Relaxed crystal structures

Ca2Pd5Ga4 (Fmmm), relaxed in r2SCAN:
{"group": "Fmmm", "cell": {"a": 5.67, "b": 9.582, "c": 15.234}, "sites": [["Ca", "8i", 0, 0, 0.3725], ["Pd", "4a", 0, 0, 0], ["Pd", "8e", 0.25, 0.25, 0], ["Pd", "8f", 0.25, 0.25, 0.25], ["Ga", "16m", 0, 0.1587, 0.1292]]}

Ru2GaAl (Fm-3m), relaxed in r2SCAN:
{"group": "Fm-3m", "cell": {"a": 5.98}, "sites": [["Al", "4a", 0, 0, 0], ["Ga", "4b", 0.5, 0.5, 0.5], ["Ru", "8c", 0.25, 0.25, 0.25]]}

NiRuGa2 (P4/mmm), relaxed in r2SCAN:
{"group": "P4/mmm", "cell": {"a": 4.099, "c": 3.038}, "sites": [["Ru", "1a", 0, 0, 0], ["Ni", "1c", 0.5, 0.5, 0], ["Ga", "2e", 0, 0.5, 0.5]]}

NiRuGa2 (Fm-3m), relaxed in r2SCAN:
{"group": "Fm-3m", "cell": {"a": 5.89}, "sites": [["Ru", "4a", 0, 0, 0], ["Ni", "4b", 0.5, 0.5, 0.5], ["Ga", "8c", 0.25, 0.25, 0.25]]}

NiIrGa2 (P4/mmm), relaxed in r2SCAN:
{"group": "P4/mmm", "cell": {"a": 4.254, "c": 2.899}, "sites": [["Ir", "1a", 0, 0, 0], ["Ni", "1c", 0.5, 0.5, 0], ["Ga", "2e", 0, 0.5, 0.5]]}

CoIrGa2 (P4/mmm), relaxed in r2SCAN:
{"group": "P4/mmm", "cell": {"a": 4.226, "c": 2.927}, "sites": [["Ir", "1a", 0, 0, 0], ["Co", "1c", 0.5, 0.5, 0], ["Ga", "2e", 0, 0.5, 0.5]]}

Ir2GaAl (P4/mmm), relaxed in r2SCAN:
{"group": "P4/mmm", "cell": {"a": 4.205, "c": 3.083}, "sites": [["Ga", "1a", 0, 0, 0], ["Al", "1c", 0.5, 0.5, 0], ["Ir", "2e", 0, 0.5, 0.5]]}

MoGaSi (Fdd2), relaxed in r2SCAN:
{"group": "Fdd2", "cell": {"a": 4.763, "b": 8.667, "c": 8.289}, "sites": [["Mo", "8a", 0, 0, 0], ["Ga", "8a", 0, 0, 0.3395], ["Si", "8a", 0, 0, 0.6631]]}

Ru2GaGe (P4/mmm), relaxed in r2SCAN:
{"group": "P4/mmm", "cell": {"a": 4.242, "c": 2.999}, "sites": [["Ga", "1a", 0, 0, 0], ["Ge", "1c", 0.5, 0.5, 0], ["Ru", "2e", 0, 0.5, 0.5]]}

Ru3GaGe2 (Cmmm), relaxed in r2SCAN:
{"group": "Cmmm", "cell": {"a": 4.243, "b": 12.751, "c": 3.001}, "sites": [["Ga", "2a", 0, 0, 0], ["Ge", "4i", 0, 0.3359, 0], ["Ru", "2c", 0.5, 0, 0.5], ["Ru", "4j", 0, 0.1698, 0.5]]}

Ru3GaGeAs (Amm2), relaxed in r2SCAN:
{"group": "Amm2", "cell": {"a": 3.015, "b": 4.257, "c": 12.78}, "sites": [["Ga", "2a", 0, 0, 0], ["Ge", "2a", 0, 0, 0.3395], ["As", "2a", 0, 0, 0.666], ["Ru", "2b", 0.5, 0, 0.5035], ["Ru", "2b", 0.5, 0, 0.1709], ["Ru", "2b", 0.5, 0, 0.8319]]}

Ru3GaGe2 (P212121), relaxed in r2SCAN:
{"group": "P2_12_12_1", "cell": {"a": 4.842, "b": 4.829, "c": 14.505}, "sites": [["Ru", "4a", 0.141, 0.1276, 0.0448], ["Ru", "4a", 0.124, 0.1252, 0.377], ["Ru", "4a", 0.1334, 0.1453, 0.7112], ["Ge", "4a", 0.8354, 0.8289, 0.2799], ["Ga", "4a", 0.8378, 0.8493, 0.6138], ["Ge", "4a", 0.8483, 0.845, 0.9465]]}
